Relaxed structures from a DFT study of interstitial H in amorphous In-Ga oxide (In:Ga = 1:1)

They can include metastable forms and reference structures, such as a clean host or a free molecule. Learned potentials proposed many of the starting structures, and made any amorphous part.

A periodic cell (Ga36HIn36O108, charge +1), relaxed in HSE06:
181
Lattice="13.2311 0 0 0 13.2311 0 0 0 13.2311" pbc="T T T"
In 3.042 0.823 0.088
Ga 0.806 3.379 0.08
O 6.751 6.6 0.131
O 6.72 3.8 0.15
O 9.075 5.073 0.244
In 11.209 1.129 0.276
O 3.041 11.824 0.293
In 4.763 10.724 0.562
In 10.939 4.325 0.745
O 4.3 8.643 0.79
O 12.452 5.615 0.891
O 12.694 2.6 1.043
O 1.791 4.627 0.969
O 4.402 5.795 1.08
O 9.285 11.729 1.09
O 1.811 7.663 1.213
Ga 0.235 9.084 1.17
Ga 7.609 5.133 1.317
O 12.317 13.12 1.396
O 6.275 11.63 1.546
In 6.014 2.439 1.607
O 11.878 10.087 1.685
O 2.036 1.013 1.854
O 9.76 1.25 1.885
In 5.615 7.402 1.875
Ga 3.329 4.606 1.975
In 7.885 10.339 2.003
O 4.114 2.992 2.296
In 0.677 6.037 2.329
Ga 2.984 8.776 2.285
Ga 12.193 11.673 2.539
O 12.834 7.893 2.602
O 1.407 9.777 2.62
Ga 9.404 12.8 2.589
O 4.172 0.071 2.661
In 0.158 1.203 2.732
O 7.218 3.85 2.692
O 10.354 4.01 2.725
O 7.172 6.345 2.719
O 3.915 10.41 2.691
In 2.448 11.949 2.743
Ga 11.082 8.666 2.833
O 9.324 9.189 2.856
Ga 5.937 12.741 2.973
O 6.691 1.206 3.15
O 6.603 8.97 3.159
Ga 3.27 1.639 3.292
Ga 10.292 2.302 3.326
O 2.442 5.364 3.401
O 10.313 6.93 3.411
O 0.505 12.289 3.379
O 4.059 7.774 3.498
O 7.956 12.056 3.521
O 10.788 12.217 3.702
Ga 10.954 5.316 3.899
O 1.627 2.247 4.042
O 12.781 5.337 3.956
In 8.411 7.678 3.975
O 11.886 1.75 4.084
Ga 6.71 4.945 4.108
Ga 0.41 8.943 4.081
O 11.876 9.571 4.311
In 5.1 9.806 4.352
Ga 3.533 6.286 4.537
O 9.275 1.493 4.634
O 4.914 4.991 4.606
O 5.512 11.945 4.66
Ga 7.462 1.79 4.789
O 1.277 7.4 4.787
O 2.68 12.346 4.913
O 4.226 1.594 5
O 7.721 6.067 5.186
In 11.064 0.258 5.399
O 6.913 3.443 5.476
O 10.471 4.634 5.52
Ga 0.066 6.143 5.529
O 1.119 9.842 5.53
In 7.532 11.944 5.571
Ga 4.232 13.038 5.577
Ga 1.445 2.846 5.716
O 9.285 8.624 5.745
H 10.922 7.376 5.808
Ga 1.276 11.612 5.831
In 10.784 10.14 5.901
In 4.768 3.374 6.002
O 3.977 9.519 6.026
O 6.978 0.628 6.142
O 12.865 12.443 6.082
O 11.799 7.189 6.167
O 6.833 10.104 6.225
O 0.17 4.125 6.261
O 3.402 6.626 6.324
O 9.581 11.895 6.377
In 8.608 4.772 6.492
In 2.23 8.417 6.583
O 2.786 3.678 6.726
In 11.455 3.404 6.917
O 11.711 1.346 7.132
O 1.443 1.505 7.053
Ga 8.075 8.902 7.063
O 9.425 3.039 7.294
O 0.627 6.658 7.289
O 4.53 12.89 7.384
Ga 0.045 0.369 7.475
In 5.233 9.404 7.61
O 11.836 9.722 7.58
O 1.821 11.506 7.651
O 6.695 7.951 7.758
Ga 12.566 8.008 7.791
O 4.719 2.543 8.019
Ga 3.958 6.238 8.037
In 6.147 0.815 8.128
Ga 2.828 2.259 8.224
In 0.863 4.762 8.185
O 8.748 5.921 8.175
Ga 9.052 11.717 8.235
O 5.481 5.3 8.405
O 1.059 8.921 8.424
O 8.919 9.839 8.397
O 3.821 8.042 8.547
O 7.375 12.323 8.563
O 12.078 4.361 8.748
O 7.125 2.525 8.897
Ga 8.947 2.595 8.957
In 3.326 12.22 8.961
O 2.488 5.777 9.106
Ga 0.701 10.841 9.059
O 13.197 12.684 9.056
In 7.105 6.641 9.329
O 11.521 7.633 9.269
O 4.93 10.56 9.31
O 10.469 11.729 9.302
O 1.721 3.239 9.435
Ga 5.808 3.741 9.391
O 2.655 0.887 9.5
In 10.759 9.637 9.529
O 9.593 1.029 9.648
In 10.206 6.058 9.649
In 2.094 7.837 9.858
In 11.51 0.074 10.073
O 9.623 3.841 10.125
O 5.486 0.307 10.241
O 12.723 10.144 10.288
O 2.159 11.112 10.33
In 6.433 11.707 10.402
O 8.778 7.361 10.508
O 12.719 1.705 10.646
Ga 1.357 1.469 10.734
In 11.733 3.559 10.746
O 6.979 4.893 10.662
O 6.088 7.951 10.744
Ga 4.799 9.246 10.758
O 4.966 3.184 10.938
In 2.275 4.546 11.004
Ga 8.864 0.467 11.264
O 11.136 5.51 11.409
O 1.385 6.689 11.443
O 3.197 8.703 11.386
Ga 5.773 1.627 11.525
O 8.151 12.019 11.481
O 3.813 5.726 11.603
O 10.507 10.075 11.721
O 7.664 1.766 11.754
O 0.261 4.286 11.773
In 8.494 3.766 11.906
O 5.471 10.571 11.866
O 1.53 0.105 12.006
O 10.514 13.187 11.969
In 7.724 7.949 12.114
Ga 12.313 9.904 12.056
Ga 1.799 11.525 12.105
O 2.149 2.572 12.203
In 12.744 6.41 12.225
In 5.571 5.092 12.259
O 10.511 2.871 12.526
Ga 9.217 10.987 12.637
In 3.058 7.183 12.861
O 12.531 8.312 12.931
O 0.55 10.543 12.999
O 5.075 1.295 13.211
O 8.057 9.599 13.217

A periodic cell (Ga36HIn36O108, charge -1), relaxed in r2SCAN:
181
Lattice="13.2311 0 0 0 13.2311 0 0 0 13.2311" pbc="T T T"
Ga 0.879 3.413 0.049
O 8.121 9.588 0.02
In 3.038 0.698 0.054
O 6.66 3.929 0.117
O 3.152 11.743 0.086
In 11.26 1.105 0.304
O 9.065 5.075 0.299
O 6.985 6.766 0.281
In 4.832 10.62 0.522
H 10.181 7.57 0.61
In 10.95 4.387 0.812
O 4.304 8.552 0.799
O 12.563 5.57 0.88
O 12.785 2.55 1.016
O 1.866 4.583 1.02
O 9.291 11.806 1.072
Ga 0.247 9.138 1.185
O 4.735 5.684 1.33
O 1.817 7.57 1.266
Ga 7.557 5.163 1.379
O 6.312 11.653 1.472
O 12.246 13.043 1.538
In 5.979 2.509 1.56
O 11.835 10.082 1.607
O 1.977 0.739 1.849
O 9.763 1.332 1.898
Ga 3.429 4.617 2.001
In 5.673 7.454 1.984
In 7.9 10.358 1.994
O 1.548 9.961 2.225
O 4.057 2.915 2.273
Ga 2.994 8.792 2.265
In 0.741 6.002 2.374
O 4.213 0.054 2.539
In 2.441 11.892 2.61
Ga 9.358 12.87 2.571
O 7.191 3.869 2.731
O 12.893 7.942 2.729
Ga 11.052 8.693 2.739
O 4.016 10.405 2.667
Ga 12.091 11.552 2.727
In 0.119 1.161 2.757
O 10.393 4.095 2.821
O 7.25 6.373 2.84
Ga 5.961 12.743 2.926
O 9.334 9.301 2.983
O 6.678 1.242 3.114
O 6.632 9.002 3.22
Ga 3.263 1.545 3.26
Ga 10.292 2.363 3.355
O 2.484 5.294 3.434
O 10.33 6.979 3.376
O 7.906 12.113 3.52
O 0.444 12.175 3.534
O 4.029 7.834 3.583
O 10.662 12.274 3.753
O 1.602 2.194 3.972
O 12.82 5.336 4.018
Ga 10.99 5.422 4.017
O 11.868 1.783 4.145
In 8.454 7.726 4.069
Ga 6.693 5.003 4.162
O 11.828 9.854 4.174
In 5.082 9.812 4.394
Ga 0.052 8.611 4.458
O 4.887 5.034 4.634
Ga 3.435 6.331 4.618
O 5.495 11.962 4.633
O 9.236 1.594 4.667
Ga 7.399 1.824 4.769
O 2.645 12.347 4.776
O 1.497 7.207 4.895
O 4.199 1.556 4.967
O 7.703 6.123 5.296
O 1.185 9.789 5.271
Ga 1.027 11.616 5.369
In 10.915 0.319 5.46
O 6.896 3.476 5.497
Ga 4.168 12.993 5.535
Ga 0.169 6.029 5.644
In 7.463 11.951 5.601
Ga 1.399 2.78 5.664
O 10.535 4.801 5.681
O 12.264 7.648 5.773
O 9.265 8.718 5.823
In 10.762 10.229 5.863
In 4.719 3.386 5.975
O 12.6 12.317 6.015
O 6.938 0.664 6.144
O 3.94 9.681 6.109
O 6.764 10.073 6.234
O 0.161 4.033 6.319
O 3.552 6.699 6.444
O 9.498 11.939 6.434
In 2.292 8.45 6.531
In 8.59 4.797 6.562
O 2.729 3.594 6.68
O 1.423 1.366 6.926
In 11.462 3.367 6.976
Ga 8.028 8.926 7.115
O 11.722 1.293 7.207
O 9.417 3.038 7.33
O 4.472 12.771 7.337
Ga 0.068 0.184 7.38
O 1.464 11.636 7.366
O 0.501 6.46 7.45
Ga 12.538 7.994 7.617
O 11.869 9.898 7.605
In 5.182 9.365 7.679
O 4.67 2.456 7.934
O 6.696 8.001 7.945
In 6.064 0.805 8.132
Ga 2.8 2.096 8.124
O 0.962 8.957 8.126
Ga 3.908 6.287 8.225
In 0.888 4.648 8.35
O 8.665 5.875 8.302
Ga 9.013 11.744 8.297
O 5.499 5.357 8.431
O 8.836 9.861 8.472
O 7.297 12.293 8.52
Ga 0.176 10.761 8.587
O 3.628 8.112 8.678
In 3.087 12.007 8.707
O 12.056 4.283 8.841
O 7.071 2.562 8.912
O 11.308 7.609 8.939
Ga 8.894 2.63 9.001
O 13.059 12.61 9.031
O 2.663 5.375 9.195
O 2.622 0.679 9.376
O 1.68 2.955 9.432
Ga 5.8 3.821 9.403
O 4.884 10.492 9.388
O 10.441 11.684 9.366
In 7.124 6.685 9.53
O 9.472 0.998 9.626
In 10.636 9.538 9.561
In 10.214 5.993 9.678
In 11.419 0.133 10.034
In 1.88 8.634 9.978
O 1.987 10.864 10.087
O 5.519 0.332 10.244
O 9.612 3.817 10.213
O 12.739 9.812 10.177
In 6.385 11.69 10.396
Ga 1.338 1.331 10.642
O 12.697 1.649 10.739
O 6.923 4.846 10.732
O 8.839 7.331 10.703
O 4.745 3.131 10.76
Ga 4.886 9.108 10.846
In 11.788 3.557 10.854
In 2.727 4.13 10.939
O 5.675 7.471 10.861
O 1.342 7.106 11.244
Ga 8.798 0.481 11.301
O 11.213 5.548 11.446
Ga 5.698 1.679 11.49
O 8.141 12.014 11.458
O 3.209 9.033 11.582
O 0.459 4.349 11.703
O 10.507 10.036 11.721
O 7.598 1.787 11.786
O 5.691 10.409 11.875
Ga 1.883 11.372 11.926
O 1.58 13.184 11.862
O 10.471 0.008 11.976
In 8.428 3.757 11.983
O 3.68 5.561 12.029
Ga 12.327 9.821 11.995
O 2.148 2.418 12.213
In 12.912 6.389 12.202
In 5.68 5.632 12.309
O 10.546 2.901 12.601
Ga 9.19 10.985 12.636
In 2.887 7.304 12.737
In 8.825 7.653 12.759
O 0.546 10.544 12.842
O 12.567 8.279 12.987
O 5.041 1.344 13.172

A periodic cell (Ga36HIn36O108, charge -1), relaxed in HSE06:
181
Lattice="13.2311 0 0 0 13.2311 0 0 0 13.2311" pbc="T T T"
In 3.028 0.704 0.05
Ga 0.882 3.43 0.043
O 8.124 9.585 0.018
O 6.627 3.925 0.112
O 3.166 11.759 0.06
In 11.276 1.137 0.304
O 9.026 5.042 0.306
O 6.96 6.76 0.288
H 10.169 7.507 0.541
In 4.817 10.624 0.527
In 10.922 4.439 0.806
O 4.302 8.557 0.808
O 12.56 5.575 0.872
O 12.825 2.531 1.008
O 1.856 4.582 1.042
O 9.279 11.788 1.067
Ga 0.235 9.145 1.193
O 4.733 5.677 1.348
O 1.817 7.562 1.262
Ga 7.512 5.159 1.375
O 6.298 11.623 1.495
O 12.261 13.064 1.518
In 5.96 2.51 1.564
O 11.841 10.086 1.643
O 1.995 0.725 1.851
O 9.766 1.323 1.88
Ga 3.42 4.619 2.013
In 5.65 7.446 1.997
In 7.895 10.348 1.989
O 1.562 9.97 2.182
O 4.052 2.917 2.289
Ga 2.987 8.788 2.258
In 0.736 6.008 2.374
O 4.212 0.042 2.562
In 2.443 11.889 2.628
Ga 9.357 12.863 2.55
In 0.14 1.175 2.73
O 7.165 3.867 2.721
O 12.901 7.954 2.746
O 4.002 10.402 2.673
Ga 12.105 11.587 2.696
O 10.418 4.089 2.812
O 7.225 6.365 2.844
Ga 11.056 8.706 2.779
O 9.313 9.258 2.949
Ga 5.959 12.737 2.928
O 6.677 1.236 3.104
O 6.619 8.994 3.221
Ga 3.27 1.536 3.266
Ga 10.297 2.354 3.332
O 2.479 5.314 3.438
O 10.339 6.973 3.385
O 7.913 12.11 3.512
O 0.453 12.167 3.524
O 4.014 7.83 3.58
O 10.671 12.277 3.719
O 1.61 2.172 3.983
Ga 11 5.413 4.016
O 12.827 5.353 4.024
In 8.451 7.697 4.049
O 11.873 1.761 4.096
Ga 6.684 4.979 4.167
O 11.799 9.825 4.217
In 5.074 9.809 4.378
Ga 0.037 8.598 4.491
O 9.245 1.589 4.648
Ga 3.438 6.327 4.626
O 5.501 11.948 4.633
O 4.886 5.025 4.657
Ga 7.407 1.805 4.764
O 2.649 12.331 4.788
O 1.481 7.21 4.931
O 4.204 1.534 4.971
O 7.724 6.086 5.276
O 1.184 9.785 5.265
In 10.938 0.304 5.412
Ga 1.028 11.61 5.369
O 6.883 3.449 5.481
Ga 4.175 12.974 5.539
In 7.474 11.941 5.579
Ga 1.405 2.768 5.67
O 10.554 4.795 5.682
Ga 0.164 6.025 5.664
O 12.258 7.64 5.807
O 9.226 8.694 5.807
In 10.727 10.17 5.891
In 4.726 3.355 5.962
O 12.629 12.341 6.004
O 6.949 0.64 6.141
O 3.968 9.641 6.099
O 0.174 4.024 6.322
O 6.77 10.098 6.264
O 3.526 6.688 6.447
O 9.502 11.912 6.413
In 2.296 8.461 6.53
In 8.623 4.823 6.568
O 2.748 3.563 6.675
O 1.418 1.367 6.941
In 11.467 3.372 6.982
O 11.706 1.307 7.141
Ga 8.016 8.934 7.117
O 4.468 12.759 7.347
Ga 0.037 0.218 7.369
O 9.423 3.078 7.353
O 1.474 11.591 7.375
O 0.455 6.425 7.478
Ga 12.539 7.974 7.649
O 11.873 9.896 7.601
In 5.185 9.365 7.685
O 4.683 2.439 7.923
O 6.695 8.005 7.948
In 6.073 0.796 8.133
Ga 2.811 2.1 8.123
O 0.962 8.933 8.133
Ga 3.891 6.283 8.221
O 8.662 5.88 8.314
Ga 9.013 11.746 8.275
In 0.881 4.632 8.364
O 8.872 9.865 8.443
O 5.48 5.358 8.455
Ga 0.166 10.76 8.556
O 7.319 12.317 8.554
O 3.621 8.112 8.652
In 3.056 12.032 8.702
O 12.076 4.229 8.844
O 7.076 2.557 8.915
Ga 8.897 2.654 9.016
O 11.283 7.635 8.961
O 13.04 12.616 8.998
O 2.646 5.381 9.2
O 2.616 0.69 9.375
O 1.707 2.966 9.437
Ga 5.804 3.813 9.402
O 4.949 10.456 9.406
O 10.431 11.715 9.354
In 7.1 6.675 9.522
O 9.503 1.038 9.649
In 10.657 9.584 9.551
In 10.176 6.035 9.713
In 11.43 0.137 10.05
In 1.922 8.648 9.968
O 2.034 10.869 10.104
O 9.6 3.842 10.238
O 12.74 9.852 10.161
O 5.531 0.335 10.252
In 6.391 11.703 10.415
Ga 1.343 1.359 10.645
O 12.703 1.664 10.714
O 6.904 4.841 10.737
O 8.784 7.31 10.721
O 4.744 3.125 10.752
In 11.787 3.573 10.858
In 2.743 4.138 10.939
O 5.686 7.468 10.867
Ga 4.928 9.116 10.868
Ga 8.811 0.492 11.3
O 1.328 7.158 11.254
O 11.237 5.572 11.42
Ga 5.696 1.681 11.496
O 8.153 12.028 11.462
O 3.245 9.008 11.568
O 0.461 4.367 11.706
O 10.52 10.062 11.705
O 7.601 1.79 11.789
O 5.702 10.428 11.898
Ga 1.88 11.397 11.926
O 1.586 13.208 11.858
O 10.487 0.048 11.981
In 8.401 3.76 11.983
O 3.672 5.571 12.041
Ga 12.338 9.825 11.98
O 2.153 2.436 12.209
In 12.916 6.406 12.203
In 5.67 5.638 12.302
O 10.584 2.937 12.614
Ga 9.187 10.977 12.63
In 2.876 7.317 12.731
In 8.779 7.653 12.759
O 0.541 10.561 12.825
O 12.567 8.296 12.989
O 5.024 1.353 13.174

A periodic cell (Ga36HIn36O108, charge -1), relaxed in r2SCAN:
181
Lattice="13.2311 0 0 0 13.2311 0 0 0 13.2311" pbc="T T T"
O 8.004 9.642 0.022
In 3.094 0.727 0.13
Ga 0.864 3.412 0.069
O 6.761 3.84 0.167
O 6.873 6.688 0.224
O 3.219 11.764 0.154
O 9.116 5.084 0.31
In 11.206 1.113 0.355
In 4.892 10.578 0.42
O 4.31 8.554 0.817
In 10.976 4.36 0.855
O 12.536 5.611 0.908
O 1.869 4.607 1.008
O 12.776 2.576 1.065
Ga 0.297 9.098 1.144
O 9.26 11.777 1.1
O 4.665 5.639 1.27
O 1.811 7.593 1.279
Ga 7.64 5.153 1.388
O 6.292 11.637 1.481
O 12.248 13.059 1.545
In 5.998 2.483 1.613
O 11.914 10.132 1.593
O 1.985 0.751 1.888
O 9.724 1.319 1.929
Ga 3.399 4.592 2.046
In 5.633 7.401 1.988
In 7.87 10.361 2.046
O 4.056 2.904 2.286
Ga 3.011 8.832 2.288
O 1.55 9.977 2.254
In 0.749 6.018 2.377
O 4.225 0.077 2.561
In 2.469 11.892 2.642
Ga 9.34 12.851 2.605
O 12.91 7.958 2.736
Ga 11.104 8.731 2.732
O 4.042 10.413 2.698
In 0.122 1.17 2.777
O 7.186 3.878 2.764
O 10.373 4.102 2.848
O 7.249 6.373 2.801
O 9.351 9.22 2.812
Ga 12.12 11.569 2.753
Ga 5.955 12.722 2.954
O 6.698 1.217 3.132
O 6.647 8.97 3.224
Ga 3.26 1.549 3.301
O 10.364 6.982 3.337
Ga 10.27 2.368 3.368
O 2.485 5.305 3.467
O 4.042 7.817 3.576
O 7.903 12.083 3.57
O 0.453 12.212 3.57
O 10.667 12.274 3.773
O 1.601 2.195 4.009
O 12.838 5.336 4.013
Ga 11.007 5.439 4.018
In 8.492 7.732 4.038
O 11.852 1.789 4.135
Ga 6.678 5.028 4.169
O 11.824 9.883 4.171
In 5.125 9.831 4.402
Ga 0.053 8.643 4.456
O 9.214 1.608 4.672
O 4.88 5.086 4.704
Ga 3.41 6.375 4.674
O 5.501 11.992 4.676
Ga 7.383 1.843 4.777
O 2.655 12.396 4.794
O 1.537 7.228 4.913
O 4.214 1.604 4.988
O 7.757 6.115 5.259
O 1.177 9.819 5.266
Ga 1.052 11.657 5.416
In 10.9 0.356 5.469
O 6.878 3.497 5.509
Ga 0.192 6.04 5.63
Ga 4.179 13.036 5.558
Ga 1.401 2.748 5.708
O 10.552 4.836 5.686
O 9.314 8.835 5.732
In 7.479 12.001 5.707
O 12.298 7.649 5.753
In 10.802 10.357 5.887
In 4.712 3.415 6.036
O 3.963 9.672 6.107
O 12.607 12.323 6.071
O 6.912 0.714 6.16
O 6.784 10.085 6.165
O 0.172 4.027 6.313
In 8.589 4.723 6.506
O 3.541 6.782 6.536
O 9.55 12.071 6.498
In 2.272 8.531 6.55
O 2.718 3.577 6.728
O 1.417 1.341 6.987
In 11.469 3.415 6.98
Ga 8.123 9.043 7.072
O 11.725 1.361 7.152
O 9.436 2.97 7.26
Ga 13.202 0.26 7.443
O 0.491 6.441 7.436
O 1.547 11.493 7.362
O 4.403 12.912 7.365
Ga 12.564 7.979 7.612
In 5.277 9.333 7.616
O 11.93 9.861 7.567
O 6.838 7.987 7.809
O 4.664 2.514 8.03
In 6.065 0.813 8.156
Ga 2.804 2.064 8.188
O 1.032 8.896 8.236
In 0.922 4.638 8.32
O 8.724 5.7 8.294
Ga 3.94 6.327 8.301
O 8.895 10.012 8.405
Ga 9.117 12.018 8.437
O 7.258 12.228 8.405
O 5.527 5.349 8.458
Ga 0.156 10.724 8.482
In 3.086 11.982 8.728
O 12.074 4.299 8.849
Ga 8.915 2.469 8.911
O 7.086 2.579 8.855
O 11.316 7.59 8.905
O 4.036 8.093 8.901
O 13.117 12.543 9.006
O 2.666 5.381 9.19
O 4.827 10.582 9.228
O 9.244 0.707 9.377
Ga 5.815 3.79 9.414
In 7.16 6.611 9.353
O 2.635 0.666 9.459
O 1.671 2.956 9.471
O 10.548 11.611 9.464
In 10.29 5.923 9.608
In 10.53 9.447 9.62
O 9.685 3.575 10.168
O 12.725 9.757 10.206
O 2.046 10.926 10.219
O 5.561 0.343 10.261
In 1.494 8.816 10.33
In 6.346 11.646 10.307
O 8.913 7.483 10.459
Ga 4.753 9.007 10.559
In 11.786 12.83 10.585
Ga 1.374 1.328 10.726
O 12.724 1.529 10.811
In 11.814 3.45 10.835
O 7.009 4.864 10.75
O 4.825 3.206 10.879
O 6.073 7.699 10.851
In 2.652 4.183 10.962
Ga 8.744 0.452 11.154
O 11.16 5.459 11.41
O 1.266 7.046 11.36
O 8.083 11.982 11.411
Ga 5.749 1.677 11.517
O 3.226 8.897 11.537
O 7.635 1.804 11.722
O 0.419 4.323 11.728
O 5.609 10.305 11.716
O 3.75 5.67 11.835
O 10.395 9.996 11.752
O 10.304 0.09 12.039
In 8.539 3.747 11.96
Ga 1.939 11.411 12.028
H 12.385 11.761 11.975
O 1.579 13.206 12.003
In 7.787 8.003 12.101
Ga 12.259 9.984 12.075
In 12.762 6.436 12.229
O 2.184 2.445 12.251
In 5.645 5.308 12.369
O 10.578 2.905 12.635
Ga 9.144 11.028 12.638
O 0.834 10.131 12.724
In 2.9 7.265 12.776
O 12.357 8.326 13.025
O 5.09 1.347 13.202

A periodic cell (Ga36HIn36O108, charge -1), relaxed in HSE06:
181
Lattice="13.2311 0 0 0 13.2311 0 0 0 13.2311" pbc="T T T"
O 8.049 9.603 0.011
In 3.09 0.721 0.119
Ga 0.867 3.414 0.067
O 3.227 11.764 0.13
O 6.74 3.815 0.176
O 6.822 6.661 0.234
In 11.217 1.144 0.348
O 9.077 5.075 0.312
In 4.871 10.571 0.427
O 4.306 8.544 0.825
In 10.947 4.408 0.851
O 12.527 5.62 0.902
O 12.801 2.551 1.052
O 1.842 4.585 1.058
O 9.252 11.753 1.073
Ga 0.28 9.111 1.156
O 4.677 5.595 1.319
O 1.804 7.584 1.276
Ga 7.6 5.147 1.391
O 6.285 11.595 1.491
O 12.252 13.069 1.521
In 5.978 2.479 1.63
O 11.906 10.122 1.633
O 2.003 0.727 1.882
O 9.725 1.308 1.908
In 5.601 7.375 2.01
In 7.874 10.338 2.027
Ga 3.38 4.579 2.075
O 1.559 9.976 2.233
O 4.049 2.894 2.309
Ga 3 8.82 2.287
In 0.738 6.02 2.381
O 4.23 0.057 2.572
In 2.471 11.881 2.648
Ga 9.346 12.836 2.566
In 0.139 1.168 2.747
O 4.029 10.4 2.7
Ga 12.13 11.594 2.727
O 7.163 3.878 2.763
O 10.395 4.09 2.841
O 7.231 6.368 2.809
O 12.908 7.967 2.755
Ga 11.094 8.739 2.771
O 9.331 9.198 2.82
Ga 5.963 12.713 2.944
O 6.699 1.21 3.13
O 6.634 8.959 3.218
Ga 3.264 1.525 3.306
Ga 10.278 2.351 3.346
O 10.357 6.977 3.357
O 2.472 5.319 3.484
O 7.914 12.076 3.543
O 4.023 7.806 3.577
O 0.462 12.206 3.552
O 10.673 12.277 3.734
O 1.607 2.164 4.012
Ga 11.004 5.429 4.021
O 12.833 5.359 4.02
In 8.479 7.712 4.037
O 11.859 1.758 4.088
Ga 6.667 5.009 4.18
O 11.792 9.864 4.218
In 5.129 9.831 4.383
Ga 0.034 8.639 4.48
O 9.228 1.607 4.661
O 4.875 5.078 4.73
Ga 3.405 6.37 4.693
O 5.515 11.977 4.664
Ga 7.398 1.829 4.78
O 2.665 12.385 4.792
O 1.522 7.227 4.95
O 4.22 1.58 4.989
O 1.183 9.822 5.237
O 7.756 6.094 5.255
In 10.925 0.33 5.424
Ga 1.063 11.656 5.411
O 6.874 3.477 5.503
Ga 0.179 6.039 5.647
Ga 4.195 13.016 5.555
Ga 1.404 2.74 5.703
O 10.558 4.83 5.69
O 9.275 8.803 5.745
In 7.499 11.991 5.665
O 12.294 7.655 5.784
In 10.762 10.293 5.924
In 4.715 3.384 6.022
O 3.997 9.644 6.089
O 12.654 12.35 6.065
O 6.936 0.687 6.158
O 6.793 10.11 6.195
O 0.176 4.011 6.305
In 8.608 4.75 6.52
O 3.522 6.792 6.548
In 2.281 8.56 6.523
O 9.559 12.055 6.47
O 2.729 3.558 6.715
O 1.412 1.349 6.993
In 11.467 3.416 6.988
O 11.702 1.365 7.098
Ga 8.109 9.059 7.098
O 9.434 3.014 7.287
Ga 13.181 0.298 7.432
O 1.603 11.424 7.358
O 4.421 12.896 7.361
O 0.418 6.391 7.463
Ga 12.564 7.959 7.638
In 5.27 9.355 7.627
O 11.948 9.871 7.577
O 6.828 8.028 7.862
O 4.672 2.499 8.009
In 6.078 0.805 8.156
Ga 2.816 2.065 8.177
O 1.038 8.86 8.207
In 0.919 4.609 8.318
O 8.702 5.716 8.311
Ga 3.912 6.346 8.313
O 8.957 10.036 8.374
Ga 9.12 12.057 8.419
O 7.268 12.235 8.445
O 5.493 5.366 8.502
Ga 0.197 10.736 8.462
In 3.094 11.996 8.728
O 12.109 4.225 8.848
Ga 8.9 2.502 8.927
O 7.072 2.585 8.858
O 11.28 7.63 8.921
O 4.007 8.119 8.904
O 13.141 12.553 8.972
O 2.636 5.402 9.2
O 4.848 10.592 9.244
O 2.641 0.669 9.442
O 9.217 0.736 9.366
Ga 5.806 3.792 9.425
In 7.119 6.605 9.371
O 10.572 11.688 9.429
O 1.711 2.962 9.47
In 10.617 9.551 9.561
In 10.226 5.994 9.658
O 9.669 3.593 10.195
O 12.779 9.769 10.181
O 2.066 10.922 10.208
O 5.571 0.349 10.27
In 1.55 8.806 10.268
In 6.356 11.665 10.334
O 8.824 7.399 10.517
Ga 4.756 9.04 10.565
In 11.829 12.857 10.576
Ga 1.394 1.348 10.716
O 12.747 1.555 10.779
In 11.812 3.471 10.833
O 6.97 4.854 10.775
O 4.815 3.2 10.882
O 6.037 7.713 10.855
In 2.641 4.197 10.963
Ga 8.764 0.458 11.148
O 11.197 5.49 11.376
O 1.26 7.091 11.357
O 8.115 11.983 11.41
Ga 5.75 1.68 11.527
O 3.226 8.915 11.535
O 7.638 1.799 11.725
O 0.429 4.339 11.735
O 10.445 10.032 11.7
O 5.618 10.323 11.733
O 3.713 5.65 11.905
H 12.434 11.798 11.926
O 10.344 0.162 12.005
In 8.516 3.742 11.967
Ga 12.297 9.968 12.04
Ga 1.939 11.414 12.014
O 1.616 13.215 11.975
In 7.719 7.973 12.123
O 2.184 2.456 12.25
In 12.779 6.447 12.231
In 5.609 5.264 12.394
O 10.601 2.95 12.647
Ga 9.157 10.992 12.617
In 2.881 7.296 12.764
O 0.81 10.186 12.751
O 12.376 8.337 13.017
O 5.075 1.352 13.207
